Relaxed point defects in Li2MgSiO4 (Pc)

Each is one defect in a periodic cell, named by the atoms that it adds and removes. Nearby atoms may have rearranged, and its site needn't be the most stable one. Unless it was free, the lattice is the bulk crystal's, which may come from another functional.

One Si vacancy (Li32Mg16O64Si15), relaxed in r2SCAN:
127
Lattice="-9.7984 0 6.2335 19.6223 0 0.0337 9.7856 10.6827 -12.484" pbc="T T T"
Li 12.733 9.832 -9.399
Li 7.254 9.815 -9.347
Li 17.109 9.867 -9.337
Li 22.079 9.877 -9.334
O 15.016 10.044 -9.335
O 20.071 10.049 -9.341
O 24.977 10.029 -9.287
O 10.25 7.209 -8.108
O 15.175 7.044 -8.017
O 20.072 7.037 -8.003
O 24.968 7.03 -7.985
Li 7.294 7.039 -7.791
Li 17.137 7.037 -7.783
Li 22.033 7.042 -7.778
Li 12.226 7.091 -7.796
Mg 4.871 8.907 -7.81
Mg 14.723 8.912 -7.759
Mg 19.579 8.909 -7.843
Mg 9.688 9.033 -7.733
O 7.766 8.996 -7.556
O 12.741 9.038 -7.596
O 17.62 8.978 -7.556
O 22.544 8.988 -7.55
Li 4.864 6.136 -6.253
Li 19.598 6.098 -6.283
Li 9.755 6.25 -6.266
O 20.366 9.69 -6.253
O 22.478 5.946 -6.228
O 7.79 5.997 -6.243
O 12.77 6.024 -6.234
O 17.612 5.972 -6.218
Li 14.709 6.162 -6.236
O 5.616 9.72 -6.215
O 10.59 9.73 -6.217
O 15.49 9.716 -6.193
Si 2.378 9.767 -6.245
Si 7.242 9.768 -6.193
Si 12.229 9.787 -6.219
Si 17.121 9.776 -6.199
Li -0.093 8.792 -4.935
O 2.878 8.972 -4.888
O 7.793 8.974 -4.866
O 12.749 8.988 -4.89
O 17.659 8.981 -4.851
Mg 2.423 7.077 -4.735
Mg 7.318 7.089 -4.699
Mg 12.251 7.113 -4.699
Mg 17.127 7.097 -4.697
Li 4.875 8.93 -4.677
Li 9.787 8.964 -4.64
Li 14.694 8.982 -4.624
O 5.358 7.021 -4.477
O 10.284 7.047 -4.459
O 20.076 7.018 -4.501
O 15.186 7.032 -4.446
Li 2.447 4.515 -3.13
Li 7.315 4.505 -3.134
Li 12.249 4.508 -3.135
Li 17.162 4.518 -3.084
O 5.343 4.707 -3.092
O 10.274 4.711 -3.1
O 15.164 4.7 -3.087
O 20.075 4.755 -3.053
Si -0.073 6.299 -3.146
O 3.197 6.32 -3.134
Si 4.832 6.256 -3.117
O 8.117 6.302 -3.124
Si 9.751 6.256 -3.115
O 13.016 6.301 -3.119
Si 14.649 6.252 -3.1
O 17.917 6.326 -3.111
O 15.174 1.69 -1.764
O 20.141 1.719 -1.807
O 5.387 1.671 -1.718
Mg 9.758 3.485 -1.674
O 10.195 1.52 -1.616
Mg 4.897 3.555 -1.579
Mg 14.701 3.567 -1.561
Li 2.467 1.722 -1.54
Li 12.278 1.663 -1.536
Li 17.156 1.717 -1.478
Mg 0.013 3.579 -1.547
Li 7.308 1.706 -1.432
O 12.735 3.61 -1.357
O 2.939 3.677 -1.358
O 7.826 3.632 -1.343
O 17.668 3.651 -1.302
Li 0.075 0.848 -0.129
O 10.555 4.29 -0.063
O 0.79 4.568 -0.085
O 17.67 0.618 0.039
Li 4.839 0.845 0.043
Si -2.504 4.426 0.01
O 5.675 4.37 0.002
Si 7.308 4.415 0.009
Si 12.191 4.381 -0.011
O 15.483 4.383 0.005
Si 2.415 4.48 -0.02
O 2.876 0.635 0.052
O 7.795 0.622 0.096
O 12.758 0.649 0.051
Li 9.752 0.789 0.138
Li 14.851 0.879 0.12
O 0.3 1.944 1.334
O 12.732 3.64 1.348
O 2.893 3.673 1.326
O -1.974 3.717 1.377
O 7.848 3.655 1.36
Mg 2.182 1.809 1.531
Li 0.051 3.769 1.469
Mg -1.63 1.772 1.575
Mg 7.348 1.792 1.592
Mg 12.271 1.77 1.575
Li -4.792 3.555 1.574
Li 4.848 3.622 1.569
Li 9.81 3.635 1.583
O -4.277 1.679 1.826
O 5.406 1.698 1.786
O 10.296 1.682 1.769
Si -4.89 0.926 3.122
Si 9.773 0.922 3.127
O 3.178 1.027 3.067
Si 4.816 0.959 3.117
O 8.137 0.955 3.148
O 13.086 0.974 3.136
O -1.519 0.824 3.384
O -0.179 0.469 3.795
